Relaxed structures from a DFT study of Mn on Rh's site at the 1/2⟨110⟩ 60° dislocation in Rh (Fm-3m)

They can include metastable forms and reference structures, such as a clean host or a free molecule. Learned potentials proposed many of the starting structures, and made any amorphous part.

The defect in the dipole's cell (MnRh629, net moment 1.6 μB), relaxed in PBEsol with the first 420 atoms held:
630
Lattice="40.6923 0 -0.6684 1.2043 26.2167 0.6924 0 0 8.0214" pbc="T T T"
Rh 19.523 1.009 -0.283
Rh 39.639 9.877 -0.299
Rh 29.058 0.848 -0.168
Rh 24.29 0.858 -0.246
Rh 25.884 3.016 -0.175
Rh 21.156 3.115 -0.21
Rh 22.783 5.244 -0.15
Rh 38.204 7.618 -0.202
Rh 35.098 9.699 -0.171
Rh 36.579 11.949 -0.233
Rh 33.828 0.95 -0.06
Rh 30.61 3.037 -0.112
Rh 35.337 3.162 -0.056
Rh 27.461 5.187 -0.125
Rh 32.133 5.243 -0.098
Rh 36.815 5.379 -0.078
Rh 33.62 7.463 -0.122
Rh 38.6 1.124 0.007
Rh 40.088 3.338 0.003
Rh 2.021 7.829 0.24
Rh 33.509 24.956 0.602
Rh 0.868 5.543 0.703
Rh 36.815 22.917 0.705
Rh 38.303 25.131 0.701
Rh 2.701 1.299 0.774
Rh 40.088 20.876 0.786
Rh 41.566 23.092 0.764
Rh 7.524 1.367 0.937
Rh 4.237 3.482 0.891
Rh 40.325 14.306 0.942
Rh 38.699 18.637 0.91
Rh 17.13 1.117 1.041
Rh 12.33 1.321 1.006
Rh 9.119 3.534 1.036
Rh 40.47 7.722 1.049
Rh 38.845 12.043 1.031
Rh 37.264 16.377 1.008
Rh 26.672 0.838 1.121
Rh 21.91 0.917 1.071
Rh 23.523 3.05 1.142
Rh 18.78 3.206 1.115
Rh 13.991 3.427 1.091
Rh 5.761 5.64 1.101
Rh 37.373 9.78 1.11
Rh 31.446 0.884 1.229
Rh 28.246 3.013 1.191
Rh 25.124 5.201 1.198
Rh 29.797 5.202 1.227
Rh 20.435 5.313 1.179
Rh 34.471 5.305 1.249
Rh 15.682 5.508 1.171
Rh 10.679 5.668 1.161
Rh 35.918 7.533 1.186
Rh 17.535 7.624 1.223
Rh 13.092 7.872 1.235
Rh 36.211 1.033 1.312
Rh 32.972 3.09 1.255
Rh 37.709 3.246 1.306
Rh 39.172 5.462 1.281
Rh 8.712 7.89 1.279
Rh 14.644 9.988 1.295
Rh 10.167 10.113 1.344
Rh 4.257 7.856 1.431
Rh 5.706 10.07 1.444
Rh 7.198 12.293 1.428
Rh 11.697 12.292 1.371
Rh 13.247 14.443 1.402
Rh 8.709 14.504 1.432
Rh 14.805 16.59 1.442
Rh 2.382 25.305 1.436
Rh 2.685 12.212 1.54
Rh 4.172 14.444 1.496
Rh 1.112 16.556 1.548
Rh 5.676 16.668 1.478
Rh 10.244 16.691 1.451
Rh 2.59 18.792 1.498
Rh 7.199 18.879 1.478
Rh 11.812 18.861 1.483
Rh 4.077 21.012 1.474
Rh 13.427 21.012 1.526
Rh 8.749 21.069 1.501
Rh 5.6 23.218 1.488
Rh 7.151 25.407 1.544
Rh 1.209 9.975 1.613
Rh 15.054 23.141 1.586
Rh 10.326 23.24 1.551
Rh 11.919 25.398 1.622
Rh 16.687 25.248 1.658
Rh 34.413 22.821 1.972
Rh 35.906 25.035 1.999
Rh 0.304 1.219 2.051
Rh 1.797 3.434 2.077
Rh 37.731 20.793 2.1
Rh 39.194 23.009 2.075
Rh 40.692 25.222 2.07
Rh 5.11 1.342 2.204
Rh 40.986 18.722 2.196
Rh 9.931 1.367 2.315
Rh 6.673 3.512 2.323
Rh 3.327 5.594 2.303
Rh 41.111 12.137 2.288
Rh 39.531 16.474 2.272
Rh 24.29 0.858 2.428
Rh 19.523 1.009 2.391
Rh 14.732 1.227 2.363
Rh 16.392 3.313 2.441
Rh 11.568 3.517 2.406
Rh 39.639 9.877 2.374
Rh 36.579 11.949 2.441
Rh 38.059 14.212 2.351
Rh 29.058 0.848 2.506
Rh 25.884 3.016 2.499
Rh 21.156 3.115 2.464
Rh 22.783 5.244 2.524
Rh 27.461 5.187 2.549
Rh 18.073 5.403 2.511
Rh 13.223 5.612 2.504
Rh 8.193 5.663 2.482
Rh 38.204 7.618 2.472
Rh 35.098 9.699 2.502
Rh 33.828 0.95 2.613
Rh 30.61 3.037 2.562
Rh 35.337 3.162 2.617
Rh 32.133 5.243 2.576
Rh 36.815 5.379 2.596
Rh 33.62 7.463 2.552
Rh 15.296 7.746 2.563
Rh 10.905 7.923 2.589
Rh 16.886 9.868 2.619
Rh 38.6 1.124 2.681
Rh 40.088 3.338 2.677
Rh 6.492 7.859 2.666
Rh 7.936 10.096 2.723
Rh 12.404 10.082 2.652
Rh 13.949 12.223 2.691
Rh 9.446 12.31 2.731
Rh 4.946 12.263 2.812
Rh 6.442 14.485 2.795
Rh 10.978 14.492 2.751
Rh 3.393 16.621 2.843
Rh 7.96 16.694 2.798
Rh 12.528 16.655 2.783
Rh 4.893 18.845 2.82
Rh 14.114 18.809 2.823
Rh 9.506 18.885 2.816
Rh 1.739 20.95 2.801
Rh 6.413 21.054 2.822
Rh 3.238 23.165 2.794
Rh 4.764 25.371 2.82
Rh 2.021 7.829 2.913
Rh 3.464 10.04 2.855
Rh 1.901 14.385 2.884
Rh 15.775 20.943 2.871
Rh 11.086 21.055 2.852
Rh 17.43 23.051 2.935
Rh 7.963 23.243 2.859
Rh 12.687 23.206 2.908
Rh 9.538 25.418 2.928
Rh 19.08 25.14 3.009
Rh 14.3 25.339 2.979
Rh 33.509 24.956 3.276
Rh 2.701 1.299 3.447
Rh 0.868 5.543 3.376
Rh 36.815 22.917 3.379
Rh 41.566 23.092 3.438
Rh 38.303 25.131 3.375
Rh 40.088 20.876 3.459
Rh 7.524 1.367 3.611
Rh 4.237 3.482 3.565
Rh 40.325 14.306 3.616
Rh 38.699 18.637 3.584
Rh 21.91 0.917 3.744
Rh 17.13 1.117 3.714
Rh 12.33 1.321 3.679
Rh 9.119 3.534 3.71
Rh 40.47 7.722 3.722
Rh 38.845 12.043 3.705
Rh 37.264 16.377 3.682
Rh 26.672 0.838 3.795
Rh 23.523 3.05 3.816
Rh 18.78 3.206 3.788
Rh 13.991 3.427 3.765
Rh 15.682 5.508 3.845
Rh 5.761 5.64 3.775
Rh 10.679 5.668 3.835
Rh 37.373 9.78 3.784
Rh 31.446 0.884 3.903
Rh 28.247 3.013 3.864
Rh 32.972 3.09 3.929
Rh 25.124 5.201 3.871
Rh 29.797 5.202 3.901
Rh 20.435 5.313 3.852
Rh 34.471 5.305 3.923
Rh 35.918 7.533 3.86
Rh 17.535 7.624 3.897
Rh 13.092 7.872 3.909
Rh 36.211 1.033 3.985
Rh 37.709 3.246 3.98
Rh 39.172 5.462 3.955
Rh 8.712 7.89 3.953
Rh 14.644 9.988 3.969
Rh 10.167 10.113 4.018
Rh 11.697 12.292 4.044
Rh 4.257 7.856 4.105
Rh 5.706 10.07 4.117
Rh 7.198 12.293 4.102
Rh 13.247 14.443 4.076
Rh 8.709 14.504 4.106
Rh 14.805 16.59 4.116
Rh 10.244 16.691 4.125
Rh 4.077 21.012 4.148
Rh 2.382 25.305 4.11
Rh 2.685 12.212 4.213
Rh 4.172 14.444 4.17
Rh 1.112 16.556 4.222
Rh 5.676 16.668 4.152
Rh 2.59 18.792 4.172
Rh 7.199 18.879 4.152
Rh 11.812 18.861 4.156
Rh 13.427 21.012 4.2
Rh 8.749 21.069 4.175
Rh 5.6 23.218 4.161
Rh 10.326 23.24 4.225
Rh 7.151 25.407 4.217
Rh 1.209 9.975 4.286
Rh 15.054 23.141 4.26
Rh 16.687 25.248 4.332
Rh 11.919 25.398 4.295
Rh 34.413 22.821 4.646
Rh 0.304 1.219 4.725
Rh 39.194 23.009 4.749
Rh 35.906 25.035 4.672
Rh 40.692 25.222 4.744
Rh 1.797 3.434 4.751
Rh 37.731 20.793 4.774
Rh 5.11 1.342 4.877
Rh 39.531 16.474 4.946
Rh 40.986 18.722 4.87
Rh 14.732 1.227 5.036
Rh 9.931 1.367 4.989
Rh 6.672 3.512 4.996
Rh 3.327 5.594 4.977
Rh 39.639 9.877 5.048
Rh 41.111 12.137 4.962
Rh 38.059 14.212 5.025
Rh 24.29 0.858 5.102
Rh 19.523 1.009 5.065
Rh 21.156 3.115 5.138
Rh 16.392 3.313 5.115
Rh 11.568 3.517 5.079
Rh 38.204 7.618 5.146
Rh 36.579 11.949 5.114
Rh 29.058 0.848 5.18
Rh 25.884 3.016 5.173
Rh 30.61 3.037 5.236
Rh 22.783 5.244 5.198
Rh 27.461 5.187 5.223
Rh 32.133 5.243 5.25
Rh 18.073 5.403 5.184
Rh 13.223 5.612 5.177
Rh 8.193 5.663 5.156
Rh 33.62 7.463 5.226
Rh 15.296 7.746 5.237
Rh 35.098 9.699 5.176
Rh 33.828 0.95 5.287
Rh 35.337 3.162 5.291
Rh 40.088 3.338 5.35
Rh 36.815 5.379 5.27
Rh 6.492 7.859 5.34
Rh 10.905 7.923 5.263
Rh 16.886 9.868 5.293
Rh 12.404 10.082 5.325
Rh 38.6 1.124 5.354
Rh 7.936 10.096 5.397
Rh 13.949 12.223 5.365
Rh 9.446 12.31 5.404
Rh 10.978 14.492 5.425
Rh 3.464 10.04 5.529
Rh 4.946 12.263 5.486
Rh 6.442 14.485 5.469
Rh 3.393 16.621 5.517
Rh 7.96 16.694 5.472
Rh 12.528 16.655 5.456
Rh 4.893 18.845 5.494
Rh 14.114 18.809 5.497
Rh 9.506 18.885 5.49
Rh 1.739 20.95 5.475
Rh 15.775 20.943 5.544
Rh 6.413 21.054 5.496
Rh 11.086 21.055 5.526
Rh 3.238 23.165 5.468
Rh 7.963 23.243 5.533
Rh 4.764 25.371 5.494
Rh 2.021 7.829 5.587
Rh 1.901 14.385 5.557
Rh 17.43 23.051 5.608
Rh 12.687 23.206 5.582
Rh 9.538 25.418 5.602
Rh 19.08 25.14 5.682
Rh 14.3 25.339 5.653
Rh 33.509 24.956 5.95
Rh 0.868 5.543 6.05
Rh 38.303 25.131 6.049
Rh 2.701 1.299 6.121
Rh 40.088 20.876 6.133
Rh 36.815 22.917 6.052
Rh 41.566 23.092 6.112
Rh 4.237 3.482 6.239
Rh 7.524 1.367 6.284
Rh 40.325 14.306 6.29
Rh 38.699 18.637 6.258
Rh 21.91 0.917 6.418
Rh 17.13 1.117 6.388
Rh 12.33 1.321 6.353
Rh 13.991 3.427 6.438
Rh 9.119 3.534 6.383
Rh 5.761 5.64 6.449
Rh 40.47 7.722 6.396
Rh 38.845 12.043 6.378
Rh 37.264 16.377 6.356
Rh 26.672 0.838 6.469
Rh 23.523 3.05 6.489
Rh 28.247 3.013 6.538
Rh 18.78 3.206 6.462
Rh 25.124 5.201 6.545
Rh 20.435 5.313 6.526
Rh 15.682 5.508 6.518
Rh 10.679 5.668 6.509
Rh 35.918 7.533 6.533
Rh 37.373 9.78 6.457
Rh 31.446 0.884 6.576
Rh 32.972 3.09 6.603
Rh 29.797 5.202 6.575
Rh 34.471 5.305 6.596
Rh 39.172 5.462 6.629
Rh 17.535 7.624 6.571
Rh 8.712 7.89 6.627
Rh 13.092 7.872 6.583
Rh 14.644 9.988 6.643
Rh 36.211 1.033 6.659
Rh 37.709 3.246 6.654
Rh 10.167 10.113 6.691
Rh 11.697 12.292 6.718
Rh 4.257 7.856 6.778
Rh 5.706 10.071 6.791
Rh 7.198 12.293 6.775
Rh 4.172 14.444 6.843
Rh 13.247 14.443 6.75
Rh 8.709 14.504 6.78
Rh 14.805 16.59 6.79
Rh 5.676 16.668 6.826
Rh 10.244 16.691 6.799
Rh 2.59 18.792 6.846
Rh 7.199 18.879 6.826
Rh 11.812 18.861 6.83
Rh 4.077 21.012 6.821
Rh 8.749 21.069 6.848
Rh 5.6 23.218 6.835
Rh 2.382 25.305 6.784
Rh 2.685 12.212 6.887
Rh 1.112 16.556 6.895
Rh 13.427 21.012 6.874
Rh 15.054 23.141 6.934
Rh 10.326 23.24 6.898
Rh 7.151 25.407 6.891
Rh 1.209 9.975 6.96
Rh 16.687 25.248 7.006
Rh 11.919 25.398 6.969
Rh 34.413 22.821 7.319
Rh 35.906 25.035 7.346
Rh 0.304 1.219 7.398
Rh 1.797 3.434 7.424
Rh 37.731 20.793 7.447
Rh 39.194 23.009 7.422
Rh 40.692 25.222 7.417
Rh 40.986 18.722 7.544
Rh 5.11 1.342 7.551
Rh 41.111 12.137 7.635
Rh 39.531 16.474 7.62
Rh 14.732 1.227 7.71
Rh 9.931 1.367 7.662
Rh 6.672 3.512 7.67
Rh 3.327 5.594 7.651
Rh 38.059 14.212 7.698
Rh 16.392 3.313 7.788
Rh 11.568 3.517 7.753
Rh 8.193 5.663 7.829
Rh 18.073 5.403 7.858
Rh 13.223 5.612 7.851
Rh 15.296 7.746 7.911
Rh 10.905 7.924 7.936
Rh 6.492 7.859 8.014
Rh 16.886 9.868 7.967
Rh 12.404 10.082 7.999
Rh 13.949 12.223 8.038
Rh 7.936 10.096 8.07
Rh 9.446 12.31 8.078
Rh 6.442 14.485 8.143
Rh 10.978 14.492 8.1
Rh 7.96 16.694 8.146
Rh 12.528 16.655 8.131
Rh 1.739 20.95 8.149
Rh 3.238 23.165 8.142
Rh 3.464 10.04 8.202
Rh 4.946 12.263 8.16
Rh 1.901 14.385 8.232
Rh 3.393 16.621 8.191
Rh 4.893 18.845 8.168
Rh 14.114 18.809 8.171
Rh 9.506 18.885 8.164
Rh 15.775 20.943 8.219
Rh 6.413 21.054 8.171
Rh 11.086 21.055 8.2
Rh 7.963 23.243 8.207
Rh 4.764 25.371 8.168
Rh 17.43 23.051 8.283
Rh 12.687 23.206 8.256
Rh 14.3 25.339 8.327
Rh 9.538 25.418 8.276
Rh 19.08 25.14 8.357
Rh 33.523 14.043 -0.163
Rh 24.398 7.395 -0.107
Rh 29.011 7.377 -0.103
Rh 19.807 7.526 -0.113
Rh 25.966 9.568 -0.076
Rh 30.534 9.588 -0.103
Rh 21.408 9.669 -0.066
Rh 27.5 11.754 -0.057
Rh 32.037 11.812 -0.12
Rh 29.01 13.962 -0.053
Rh 22.963 11.809 -0.027
Rh 24.523 13.977 0.005
Mn 26.044 16.15 0.034
Rh 27.497 18.344 0.094
Rh 23.124 18.382 0.141
Rh 25.53 20.575 0.215
Rh 30.447 20.614 0.274
Rh 27.09 22.716 0.34
Rh 22.221 22.826 0.285
Rh 23.881 24.932 0.371
Rh 28.685 24.887 0.438
Rh 31.972 22.773 0.483
Rh 35.342 20.712 0.673
Rh 35.791 14.118 1.095
Rh 34.188 18.427 1.137
Rh 22.097 7.447 1.226
Rh 26.704 7.371 1.233
Rh 31.317 7.41 1.229
Rh 32.817 9.635 1.206
Rh 34.309 11.871 1.166
Rh 31.26 13.995 1.238
Rh 32.743 16.216 1.194
Rh 23.684 9.599 1.267
Rh 28.25 9.561 1.25
Rh 19.14 9.757 1.275
Rh 25.234 11.767 1.296
Rh 29.766 11.773 1.254
Rh 20.701 11.896 1.32
Rh 16.198 12.118 1.341
Rh 26.758 13.969 1.303
Rh 28.247 16.157 1.31
Rh 22.265 14.033 1.358
Rh 17.767 14.254 1.383
Rh 23.832 16.168 1.379
Rh 19.328 16.387 1.43
Rh 29.716 18.394 1.382
Rh 25.309 18.311 1.45
Rh 20.92 18.508 1.487
Rh 16.407 18.731 1.489
Rh 22.988 20.639 1.547
Rh 18.138 20.853 1.539
Rh 28.016 20.586 1.567
Rh 24.644 22.733 1.644
Rh 19.819 22.942 1.609
Rh 32.882 20.661 1.745
Rh 29.536 22.741 1.725
Rh 26.279 24.887 1.734
Rh 21.48 25.028 1.687
Rh 31.099 24.913 1.845
Rh 36.432 18.532 2.334
Rh 34.999 16.28 2.439
Rh 33.524 14.043 2.511
Rh 24.398 7.394 2.567
Rh 29.011 7.379 2.572
Rh 19.806 7.525 2.561
Rh 25.965 9.564 2.597
Rh 30.534 9.588 2.571
Rh 21.406 9.666 2.608
Rh 22.966 11.813 2.646
Rh 27.501 11.75 2.616
Rh 32.037 11.812 2.553
Rh 29.006 13.966 2.622
Rh 30.501 16.185 2.606
Rh 31.952 18.4 2.618
Rh 18.446 12.001 2.666
Rh 24.516 13.965 2.678
Rh 20.016 14.137 2.708
Rh 15.512 14.361 2.73
Rh 26.045 16.137 2.686
Rh 21.57 16.267 2.755
Rh 17.076 16.499 2.776
Rh 23.125 18.379 2.816
Rh 27.495 18.36 2.768
Rh 18.679 18.632 2.827
Rh 25.535 20.583 2.892
Rh 30.447 20.613 2.948
Rh 20.529 20.747 2.879
Rh 27.092 22.72 3.014
Rh 22.221 22.826 2.959
Rh 23.881 24.932 3.045
Rh 28.685 24.887 3.112
Rh 31.971 22.773 3.157
Rh 35.342 20.712 3.347
Rh 34.309 11.87 3.84
Rh 35.791 14.118 3.768
Rh 34.188 18.427 3.81
Rh 22.097 7.447 3.9
Rh 26.704 7.371 3.907
Rh 31.317 7.41 3.903
Rh 23.683 9.6 3.94
Rh 28.249 9.566 3.924
Rh 32.817 9.635 3.88
Rh 19.14 9.757 3.949
Rh 29.768 11.773 3.927
Rh 31.261 13.992 3.911
Rh 32.738 16.216 3.869
Rh 25.235 11.764 3.971
Rh 20.701 11.896 3.994
Rh 16.198 12.118 4.015
Rh 26.763 13.947 3.993
Rh 22.264 14.034 4.033
Rh 28.267 16.159 4.002
Rh 17.767 14.254 4.057
Rh 23.813 16.171 4.07
Rh 19.333 16.387 4.104
Rh 25.308 18.322 4.133
Rh 29.715 18.392 4.056
Rh 20.921 18.51 4.161
Rh 16.407 18.731 4.163
Rh 22.988 20.639 4.22
Rh 28.014 20.588 4.242
Rh 18.138 20.853 4.213
Rh 24.647 22.732 4.318
Rh 19.819 22.942 4.283
Rh 32.882 20.661 4.418
Rh 29.536 22.742 4.399
Rh 26.279 24.886 4.408
Rh 21.479 25.028 4.361
Rh 31.099 24.912 4.519
Rh 36.432 18.532 5.007
Rh 34.998 16.28 5.111
Rh 24.398 7.394 5.24
Rh 29.011 7.379 5.244
Rh 19.806 7.524 5.234
Rh 30.534 9.588 5.244
Rh 32.037 11.812 5.228
Rh 33.523 14.043 5.184
Rh 25.965 9.563 5.272
Rh 21.406 9.666 5.281
Rh 27.502 11.748 5.288
Rh 22.965 11.813 5.322
Rh 18.446 12.001 5.34
Rh 29.007 13.966 5.295
Rh 30.502 16.185 5.279
Rh 31.951 18.401 5.294
Rh 24.516 13.964 5.353
Rh 20.015 14.137 5.383
Rh 15.512 14.361 5.404
Rh 26.042 16.139 5.4
Rh 21.571 16.266 5.429
Rh 17.076 16.498 5.448
Rh 27.495 18.362 5.446
Rh 23.129 18.378 5.489
Rh 18.679 18.632 5.5
Rh 25.53 20.578 5.565
Rh 30.446 20.614 5.621
Rh 20.529 20.747 5.553
Rh 22.222 22.826 5.633
Rh 27.09 22.718 5.687
Rh 23.881 24.932 5.718
Rh 31.971 22.773 5.831
Rh 28.684 24.887 5.786
Rh 35.342 20.712 6.021
Rh 35.791 14.118 6.442
Rh 34.309 11.871 6.514
Rh 32.743 16.216 6.543
Rh 34.188 18.426 6.484
Rh 22.097 7.447 6.574
Rh 26.704 7.371 6.581
Rh 31.317 7.411 6.577
Rh 23.684 9.599 6.614
Rh 28.25 9.561 6.599
Rh 32.817 9.635 6.554
Rh 19.14 9.757 6.622
Rh 25.234 11.766 6.646
Rh 29.766 11.773 6.601
Rh 31.261 13.994 6.585
Rh 20.701 11.896 6.667
Rh 16.198 12.118 6.689
Rh 22.265 14.033 6.708
Rh 26.759 13.958 6.675
Rh 17.767 14.254 6.731
Rh 28.247 16.16 6.694
Rh 29.715 18.395 6.73
Rh 23.833 16.168 6.764
Rh 19.329 16.388 6.779
Rh 25.314 18.297 6.827
Rh 20.921 18.508 6.833
Rh 16.407 18.731 6.837
Rh 22.988 20.639 6.893
Rh 28.012 20.587 6.916
Rh 18.138 20.853 6.887
Rh 24.644 22.732 6.993
Rh 19.819 22.942 6.956
Rh 21.48 25.028 7.035
Rh 32.882 20.661 7.092
Rh 29.535 22.741 7.073
Rh 26.279 24.886 7.083
Rh 31.099 24.912 7.193
Rh 36.432 18.532 7.681
Rh 35 16.28 7.785
Rh 18.447 12.002 8.014
Rh 30.498 16.186 7.953
Rh 31.95 18.399 7.967
Rh 20.017 14.138 8.056
Rh 15.512 14.36 8.078
Rh 21.574 16.265 8.102
Rh 17.074 16.499 8.122
Rh 18.679 18.632 8.174
Rh 20.528 20.747 8.227
